Relaxed structures: Fm-3m TiC(100) on Fm-3m TiN(100)

1 cell of TiC(100) on 1 of TiN(100), with [01-1] along [011]; the film is strained by −2.2% and −2.2% in the plane and +1.2% along its normal. The learned potential PET-MAD placed the film on the substrate, for up to three pairs of terminations. DFT then relaxed up to 6 Å on each side of the interface, with the rest of the substrate held and the rest of the film rigid, and the same atoms of each slab alone.

The interface (6 C, 6 N and 12 Ti atoms), relaxed in r2SCAN+rVV10:
24
Lattice="2.9929 0 0 0 2.9929 0 0 0 38.4" pbc="T T F"
N 0.001 2.993 7.355
Ti 1.496 1.494 7.538
N 1.496 1.495 9.519
Ti 2.991 2.991 9.539
Ti 1.494 1.496 11.619
N 2.992 2.992 11.648
N 1.495 1.496 13.726
Ti 2.991 2.992 13.753
Ti 1.495 1.496 15.826
N 2.991 2.992 15.863
N 1.495 1.496 17.963
Ti 2.991 2.992 17.988
Ti 1.495 1.495 20.149
C 2.991 2.992 20.093
C 1.495 1.496 22.289
Ti 2.992 2.992 22.322
Ti 1.495 1.496 24.489
C 2.991 2.992 24.476
Ti 2.991 0 26.658
C 1.496 1.494 26.67
Ti 1.496 1.497 28.823
C 2.991 2.991 28.844
Ti 2.992 2.992 30.938
C 1.496 1.496 31.048

The strained slab of Fm-3m TiC(100) alone (6 C and 6 Ti atoms), relaxed in r2SCAN+rVV10:
12
Lattice="2.9929 0 0 0 2.9929 0 0 0 24" pbc="T T F"
C 0.001 2.991 6.52
Ti 1.498 1.495 6.618
C 1.498 1.495 8.72
Ti 0.001 2.991 8.745
Ti 1.498 1.494 10.914
C 0.002 2.991 10.903
C 1.499 1.493 13.097
Ti 0.001 2.992 13.085
Ti 1.5 1.496 15.25
C 0.001 2.99 15.271
Ti 0.002 2.991 17.365
C 1.499 1.494 17.475
